Relaxed structures: amorphous Si75Al19B6 oxynitride with 8% N

A learned potential made each cell by melting and quenching, and DFT then relaxed it at 0 K.

A cell of the glass, with its volume free (Al7B2N5O60Si27), relaxed in r2SCAN+rVV10:
101
Lattice="11.0811 0 0 0 11.0811 0 0 0 11.0811" pbc="T T T"
O 6.879 8.048 0.255
Al 4.599 0.02 0.392
O 0.444 1.088 0.474
O 9.012 6.666 0.464
Al 10.248 0.01 0.907
Si 7.165 1.926 0.879
Si 6.418 9.439 0.86
Si 10.395 6.113 1.05
Si 4.017 6.202 1.093
O 2.76 7.271 1.066
O 4.852 9.545 1.141
O 8.388 0.804 1.157
N 5.58 1.481 1.26
O 3.463 4.711 1.324
O 7.841 3.237 1.631
O 0.136 7.365 1.656
O 3.4 0.377 2.147
O 9.971 4.947 2.093
Si 1.65 7.669 2.166
O 7.303 9.812 2.188
O 10.25 2.318 2.39
O 4.947 6.538 2.39
Si 9.216 3.583 2.471
O 9.866 10.499 2.523
O 1.819 9.248 2.578
Si 8.344 10.968 2.571
Si 4.706 1.327 2.7
O 1.52 3.255 2.788
Al 3.084 3.893 2.762
Si 2.339 10.652 3.217
Si 0.537 2.138 3.29
O 1.123 0.632 3.378
O 4.169 2.673 3.362
O 1.751 6.608 3.401
O 7.931 0.953 3.737
O 5.439 0.373 3.763
O 5.421 8.79 3.919
Al 4.992 7.139 4.025
N 8.767 3.609 4.125
O 3.455 4.792 4.325
Si 7.665 2.354 4.511
Si 4.918 10.147 4.571
O 6.25 2.947 4.728
Si 2.523 6.135 4.735
N 3.199 10.431 4.72
O 0.063 2.516 4.828
Al 4.98 4.09 5.112
O 3.58 7.249 5.111
O 5.783 5.851 5.22
Si 9.862 3.276 5.384
O 1.424 5.63 5.783
O 8.555 2.069 5.985
O 5.576 10.217 6.032
B 2.678 10.524 6.083
O 1.375 10.167 6.336
O 8.11 10.413 6.296
O 6.905 7.948 6.398
N 10.206 4.385 6.605
O 10.414 0.637 6.684
Si 6.419 6.424 6.659
Si 8.846 0.628 6.84
O 4.73 3.656 6.762
Si 6.79 9.517 6.794
O 7.74 5.522 6.921
Si 0.833 4.705 6.956
O 1.491 3.277 7.123
O 3.421 10.976 7.167
Si 0.417 10.79 7.489
Si 8.975 4.879 7.703
O 5.416 6.331 7.946
Si 4.93 2.931 8.167
O 10.549 9.676 8.174
N 5.602 1.344 8.282
O 1.071 5.543 8.336
O 6.64 9.757 8.349
O 8.396 0.916 8.436
O 8.397 3.536 8.417
Si 4.034 0.634 8.461
O 1.158 0.693 8.489
O 3.419 2.227 8.569
Al 1.667 2.355 8.558
O 9.674 5.791 8.814
Al 6.726 0.195 9.16
O 5.353 4.053 9.269
Si 8.616 2.31 9.392
Si 0.066 6.12 9.445
O 8.697 8.185 9.41
Si 5.581 5.662 9.451
Si 10.159 8.902 9.547
O 0.188 7.714 9.659
O 7.142 5.971 9.82
O 3.838 11.065 9.912
O 1.099 2.886 10.081
O 9.926 2.218 10.244
O 7.314 2.109 10.334
Si 7.945 7.217 10.483
B 0.217 2.066 10.66
O 4.674 6.241 10.655
O 10.099 9.899 10.779
O 6.512 10.655 10.791
O 0.163 5.444 10.91

A cell of the glass, with its volume free (Al7B2N5O60Si27), relaxed in r2SCAN+rVV10:
101
Lattice="11.101 0 0 0 11.101 0 0 0 11.101" pbc="T T T"
O 6.341 7.989 0.293
N 3.345 1.756 0.405
O 3.166 4.478 0.542
Al 5.929 9.88 0.522
O 0.861 11.063 0.534
Si 3.676 5.978 0.602
Si 10.423 0.012 0.832
O 2.243 6.887 1.049
Si 8.542 5.424 1.069
O 8.885 7.03 1.207
Si 10.086 8.074 1.169
O 4.866 0.018 1.604
O 9.627 9.662 1.576
Si 4.362 1.688 1.682
O 7.124 5.139 1.692
O 5.405 2.915 1.796
O 4.745 6.035 1.83
O 10.093 1.123 1.947
O 9.658 4.654 1.993
Al 5.911 7.598 1.975
O 6.953 9.445 2.062
O 4.545 8.687 2.186
Al 5.676 4.509 2.414
Si 1.496 6.946 2.517
O 0.02 7.758 2.454
Si 8.287 9.712 2.843
Si 4.275 10.114 2.82
O 1.152 5.5 3.075
O 3.657 1.645 3.161
O 2.679 10.187 3.18
Si 9.415 1.236 3.412
O 8.293 0.084 3.457
O 8.645 2.656 3.482
Si 9.349 4.087 3.463
O 6.661 7.243 3.47
O 2.148 7.745 3.724
O 8.929 8.656 3.838
O 5.814 4.863 4.145
O 4.989 10.71 4.157
O 8.415 5.235 4.257
Al 10.522 8.221 4.304
O 10.677 4.003 4.372
Si 2.071 9.266 4.372
Si 4.311 1.066 4.518
Si 6.833 6.048 4.476
O 10.497 1.054 4.582
Si 0.546 5.292 4.596
N 0.474 9.629 4.796
O 5.468 2.076 4.982
N 10.574 6.577 5.135
O 3.105 0.812 5.54
O 1.814 4.985 5.497
O 3.016 9.083 5.641
Si 11.008 11.018 5.648
Si 9.087 5.956 5.707
N 7.539 6.658 5.97
O 7.505 3.301 6.149
O 7.3 0.69 6.187
O 5.249 7.823 6.168
Si 6.452 2.061 6.256
O 9.691 10.592 6.509
O 1.02 0.627 6.609
B 2.299 1.145 6.592
Si 3.752 8.144 6.714
O 9.278 4.762 6.764
Si 2.53 5.198 6.936
O 7.484 9.242 6.89
O 3.876 4.287 6.978
O 2.936 6.773 7.042
Si 6.686 7.821 6.959
Si 8.154 10.705 7.036
B 8.186 3.98 7.116
O 5.478 2.195 7.547
O 2.781 1.975 7.555
Si 4.068 2.936 7.877
O 1.461 4.65 8.005
O 3.909 9.09 8
O 7.804 3.889 8.403
O 8.119 0.198 8.525
O 6.392 7.468 8.501
O 10.3 3.639 9.128
O 4.1 3.395 9.421
Si 0.734 4.131 9.399
Si 3.238 9.518 9.43
O 2.588 10.959 9.473
Si 8.788 3.648 9.668
O 2.205 8.332 9.735
Al 5.444 7.725 9.923
Si 8.136 0.636 10.074
N 1.503 2.809 10.114
O 0.78 5.542 10.232
O 8.261 2.251 10.297
O 4.219 6.542 10.333
O 4.643 9.371 10.33
Al 1.209 7.184 10.457
O 9.575 0.083 10.597
Al 1.906 0.975 10.626
Si 3.062 3.175 10.67
O 8.642 4.911 10.665
O 6.935 11.067 10.863
O 10.928 8.093 10.962

A cell of the glass, with its volume free (Al7B2N5O58Si26), relaxed in r2SCAN+rVV10:
98
Lattice="11.1429 0 0 0 11.1429 0 0 0 11.1429" pbc="T T T"
O 0.716 1.637 0.01
O 2.142 5.263 0.137
O 10.6 4.536 0.191
O 3.819 7.429 0.324
O 8.777 7.905 0.361
Si 0.562 0.095 0.461
O 4.923 4.723 0.825
O 10.167 10.882 0.779
Si 8.613 0.037 1.122
Si 0.661 5.063 1.056
Al 3.76 5.882 1.181
O 5.146 9.757 1.154
O 0.483 6.514 1.733
O 1.475 10.86 1.732
Al 4.36 8.391 1.848
Si 8.279 8.21 1.879
O 8.105 9.83 1.889
O 8.177 1.254 2.085
O 1.196 4.011 2.16
O 6.885 7.523 2.345
O 4.474 6.687 2.61
O 10.403 2.201 2.712
O 2.985 8.882 2.686
O 9.378 7.516 2.856
Si 1.7 9.771 2.913
Si 10.975 7.337 2.997
O 0.4 8.825 3.003
Si 0.543 2.992 3.248
Si 8.94 1.878 3.355
Al 6.055 6.499 3.486
O 1.693 2.014 3.737
O 8.219 3.206 3.93
O 0.222 6.513 4.329
O 1.822 10.569 4.298
O 9.025 0.727 4.46
O 3.909 1.048 4.49
O 11.107 3.87 4.464
Si 2.32 0.888 4.702
N 6.364 5.043 4.674
O 6.135 2.174 5.075
Si 7.088 3.511 5.071
O 5.992 7.517 5.096
Si 0.397 5.193 5.245
O 5.822 10.573 5.281
Si 5.215 0.898 5.436
O 1.941 5.011 5.696
Al 6.688 9.2 5.825
Si 9.288 0.127 5.94
Si 5.82 6.043 5.949
O 10.92 0.067 6.082
N 8.503 9.8 6.116
N 1.949 1.125 6.365
O 4.269 5.742 6.361
O 10.596 5.248 6.536
O 7.712 3.53 6.594
B 0.609 0.792 6.884
Si 3.01 4.884 6.887
O 4.631 1.062 6.985
O 8.829 1.242 7.02
O 9.359 7.438 7.039
O 3.329 3.33 7.262
O 6.622 5.926 7.32
Si 3.206 1.71 7.353
O 6.856 8.517 7.44
Si 8.483 8.747 7.446
O 0.86 7.255 7.501
Si 10.531 6.501 7.565
Si 8.286 2.548 7.777
O 0.23 1.179 8.122
N 2.442 5.534 8.393
B 1.82 6.862 8.38
O 7.091 1.966 8.74
O 9.342 3.274 8.766
O 2.76 1.181 8.91
Si 6.252 6.147 8.864
O 8.93 8.995 9.015
O 10.424 5.936 9.05
O 4.873 6.982 9.108
O 2.278 7.759 9.295
O 1.047 3.59 9.432
Al 1.044 1.799 9.474
O 5.99 4.682 9.486
Al 10.394 4.32 9.619
O 7.519 6.766 9.615
Al 2.77 10.674 9.607
Si 2.389 4.494 9.747
N 4.083 9.522 9.799
Si 3.789 7.887 9.868
O 3.693 3.579 10.023
Si 8.02 8.218 10.115
O 5.5 0.386 10.217
Si 6.753 1.409 10.204
O 1.235 10.482 10.303
O 6.717 9.118 10.381
Si 5.215 3.881 10.642
Si 5.432 10.002 10.734
O 7.952 0.538 10.86
O 6.138 2.641 11.066

A cell of the glass, with its volume free (Al6B3N5O58Si26), relaxed in r2SCAN+rVV10:
98
Lattice="11.3208 0 0 0 11.3208 0 0 0 11.3208" pbc="T T T"
O 10.105 5.664 0.089
O 3.8 10.113 0.103
O 0.32 3.49 0.349
Si 6.954 0.344 0.4
O 11.079 8.01 0.439
Si 7.191 8.342 0.473
N 6.532 10.015 0.489
O 8.598 0.502 0.591
O 2.894 4.044 0.58
Si 4.304 4.811 0.575
Si 11.226 9.595 0.763
O 6.016 1.399 1.14
O 3.975 6.288 1.212
O 1.483 9.729 1.213
Si 1.574 3.51 1.323
O 5.41 4.032 1.472
Si 3 10.031 1.532
O 1.891 2.003 1.775
O 6.852 7.702 1.927
O 10.32 10.15 1.967
Si 5.65 2.604 2.178
Al 9.508 0.314 2.257
O 3.837 8.784 2.253
Si 3.544 7.216 2.401
O 1.192 4.481 2.585
O 3.151 11.233 2.595
O 10.506 1.598 2.891
O 4.283 2.227 2.924
O 2.028 7.027 2.884
Si 2.857 1.471 2.96
O 8.06 0.323 3.223
O 6.861 2.714 3.226
Al 6.165 7.836 3.428
Si 1.448 5.701 3.619
O 4.679 6.799 3.624
Si 7.484 1.498 4.151
Al 10.349 2.419 4.34
O 2.208 1.908 4.366
O 0.081 6.054 4.428
N 2.656 5.177 4.708
O 6.822 8.639 4.743
O 6.22 0.931 4.991
N 8.694 2.236 5.105
Si 3.917 6.222 5.13
Al 2.12 3.424 5.236
O 0.201 3.566 5.18
O 9.249 4.783 5.346
Si 10.807 5.082 5.583
O 3.648 7.753 5.634
O 4.51 10.449 5.838
O 5.074 5.489 5.932
Si 8.517 3.542 6.175
Si 5.367 0.465 6.255
O 7.407 6.653 6.284
Si 7.098 8.24 6.29
Si 4.237 9.003 6.531
O 7.089 4.077 6.71
O 4.442 1.641 6.806
O 2.708 3.239 6.814
Si 6.388 5.537 6.912
O 8.326 9.028 6.974
O 11.066 5.565 7.075
O 5.7 8.528 7.084
B 3.262 2.128 7.326
O 6.485 0.146 7.415
O 9.508 3.208 7.389
O 3.095 9.208 7.626
O 1.585 6.994 7.996
B 8.978 9.557 8.04
O 10.313 9.577 8.15
O 2.643 1.415 8.321
O 0.804 0.015 8.37
B 1.28 1.284 8.419
O 6.004 6.04 8.355
O 0.421 2.348 8.482
Si 0.262 6.203 8.484
Si 10.126 2.512 8.695
Si 2.448 8.176 8.697
Si 6.68 10.975 8.908
O 9.442 1.124 9.02
O 8.19 10.221 9.048
Si 0.188 10.103 9.184
O 10.468 7.095 9.264
O 5.4 10.071 9.322
O 3.641 7.551 9.54
O 1.361 9.042 9.506
O 0.625 5.043 9.56
Al 5.087 6.601 9.696
O 9.804 3.539 9.899
O 6.872 0.739 10.103
Al 9.278 0.01 10.296
O 4.875 5.09 10.466
Si 10.872 4.47 10.657
N 10.824 10.495 10.671
Si 5.185 9.537 10.837
Si 9.953 7.215 10.868
O 5.725 7.937 10.863
N 8.49 7.939 10.959

A cell of the glass, with its volume free (Al7B2N5O60Si27), relaxed in r2SCAN+rVV10:
101
Lattice="11.0145 0 0 0 11.0145 0 0 0 11.0145" pbc="T T T"
Si 8.971 9.268 0.144
Si 7.349 2.755 0.256
O 9.211 6.421 0.327
O 10.209 4.135 0.359
Si 10.657 5.627 0.401
Si 5.021 6.424 0.401
Si 1.925 9.946 0.368
O 4.004 1.039 0.547
O 7.48 4.346 0.497
O 1.212 8.38 0.504
O 9.809 10.569 0.531
O 6.58 6.717 0.666
Si 4.694 10.572 0.759
Si 7.891 5.8 1.009
O 3.381 9.596 0.95
O 10.557 1.882 1.193
O 8.137 8.904 1.459
O 1.196 10.858 1.458
Si 10.694 0.364 1.626
O 0.646 5.883 1.622
O 7.582 1.926 1.653
O 4.124 6.637 1.735
O 5.685 10.505 2.001
Al 1.256 7.346 2.218
O 8.322 5.882 2.568
Al 7.005 9.587 2.612
O 6.446 4.608 2.947
O 0.088 8.299 2.964
O 10.277 0.213 3.165
Si 7.25 1.645 3.214
Si 3.853 6.011 3.216
O 5.662 2.106 3.347
O 3.922 4.371 3.26
B 7.543 5.249 3.477
O 7.746 0.009 3.567
O 2.466 6.856 3.614
Si 5.356 3.667 3.701
O 6.45 8.475 3.77
O 8.139 2.402 4.292
O 4.894 6.463 4.348
Si 9.299 10.786 4.366
Si 10.673 8.129 4.506
O 9.428 9.191 4.656
O 7.854 5.31 4.781
O 10.2 6.614 4.873
Si 5.546 7.86 4.91
O 5.717 3.842 5.232
Al 2.551 7.755 5.396
O 0.974 8.421 5.396
Si 9.313 5.441 5.536
N 4.165 8.709 5.474
O 9.97 3.996 5.587
N 9.559 0.587 5.814
Al 9.095 2.467 5.789
O 6.524 7.452 6.148
Si 5.383 4.002 6.763
O 3.81 4.326 6.751
O 5.326 10.901 6.83
O 2.737 6.703 6.893
Si 4.321 9.628 6.881
O 8.743 6.047 6.975
Si 7.201 6.464 7.209
Si 9.921 10.7 7.227
O 5.624 2.576 7.415
O 8.448 2.674 7.404
O 9.009 9.288 7.394
O 2.877 10 7.436
Si 2.671 5.169 7.48
O 6.209 5.208 7.513
O 0.407 10.211 7.547
O 1.416 4.273 7.774
Si 5.606 1.06 7.933
O 1.918 1.36 7.913
O 4.822 8.575 8.116
Si 1.737 10.834 8.23
O 9.574 0.559 8.536
O 7.042 0.772 8.581
O 7.392 7.468 8.569
Si 8.408 1.675 8.656
Al 1.694 2.831 8.778
Al 3.483 7.449 8.752
Si 8.726 8.533 8.771
O 4.434 1 9.025
O 3.354 5.6 8.989
O 1.879 8.016 9.073
Al 5.966 8.7 9.579
O 0.32 2.481 9.726
N 3.277 3.245 9.81
B 3.738 4.558 9.934
N 10.024 8.472 9.896
O 7.783 9.324 9.922
O 1.777 10.513 9.877
Si 0.61 7.785 10.008
O 0.43 6.184 10.105
N 8.617 2.31 10.227
O 4.7 7.473 10.204
Si 4.37 2.007 10.307
O 5.435 10.049 10.465
O 5.891 2.524 10.614
Si 10.216 2.638 10.814
O 4.633 4.96 10.884

A cell of the glass, with its volume free (Al6B2N6O57Si27), relaxed in r2SCAN+rVV10:
98
Lattice="11.0694 0 0 0 11.0694 0 0 0 11.0694" pbc="T T T"
O 9.928 5.965 0.169
N 6.433 10.252 0.273
O 3.086 10.67 0.334
Si 8.729 4.95 0.443
O 7.147 7.621 0.386
O 5.583 4.077 0.514
Al 0.245 6.887 0.606
O 9.424 3.498 0.667
N 10.968 8.641 0.69
Si 10.989 3.218 0.973
Si 4.169 4.589 1.005
O 0.055 1.658 1.166
O 2.919 8.207 1.303
O 5.429 1.077 1.365
N 9.472 10.49 1.366
Si 3.097 9.781 1.64
O 7.87 5.529 1.709
O 3.415 3.425 1.805
Si 7.595 7.142 1.873
Si 5.857 10.627 1.88
O 4.235 5.904 1.998
Al 9.83 0.994 2.119
N 1.338 6.299 2.099
Si 10.038 9.064 2.156
O 0.18 3.949 2.396
Si 2.879 6.975 2.356
O 8.961 7.843 2.364
O 4.521 9.888 2.404
O 1.911 10.382 2.551
O 6.392 7.546 2.834
O 8.438 1.72 2.885
O 6.868 10.652 3.133
Si 0.895 5.105 3.253
O 2.219 1.827 3.39
Si 3.079 3.166 3.361
Si 1.402 0.487 3.495
O 10.872 0.776 3.62
Al 5.167 6.665 3.62
O 10.579 9.311 3.656
O 3.527 7.301 3.799
Si 7.616 0.808 3.888
O 2.245 4.437 3.927
O 4.405 2.933 4.239
O 11.047 5.553 4.512
O 6.043 5.72 4.753
O 6.552 1.538 4.872
Al 10.451 10.543 4.874
O 8.688 0.141 4.98
O 1.495 10.938 5.027
O 4.138 0.46 5.201
Si 5.016 1.835 5.262
O 8.688 5.716 5.681
Si 10.24 6.148 5.77
O 10.385 7.763 5.799
Si 7.076 5.786 5.978
Si 2.867 10.863 5.964
O 2.995 9.332 6.376
O 5.004 2.484 6.744
Al 8.363 10.933 6.706
O 6.731 7.114 6.85
N 10.239 10.275 6.815
O 6.779 4.461 6.878
O 7.157 9.753 6.88
O 2.594 0.817 7.177
O 4.209 5.008 7.182
O 10.993 5.704 7.231
Si 10.311 8.608 7.203
Si 5.396 3.884 7.442
Si 7.321 8.365 7.68
B 3.078 5.294 7.811
O 2.502 6.598 7.782
Al 2.456 8.621 7.838
O 0.423 1.423 7.932
O 8.932 8.072 7.883
O 8.816 0.94 8.004
N 0.636 8.244 8.112
Si 10.307 0.358 8.243
B 1.735 1.111 8.194
Si 0.828 6.598 8.244
O 2.33 4.368 8.538
O 5.501 3.724 9.031
O 6.542 8.506 9.1
O 3.192 9.546 9.07
O 2.193 0.98 9.459
O 4.774 0.632 9.73
O 10.655 10.743 9.682
Si 3.332 10.939 9.85
O 1.024 6.14 9.861
Si 1.879 4.703 10.076
O 8.704 9.309 10.165
Si 6.475 3.597 10.309
O 7.724 4.615 10.258
O 6.876 2.025 10.455
Si 7.184 8.938 10.537
O 0.926 3.708 10.844
O 3.234 5.072 10.843
Si 5.917 0.781 10.876
Si 10.03 9.853 10.937
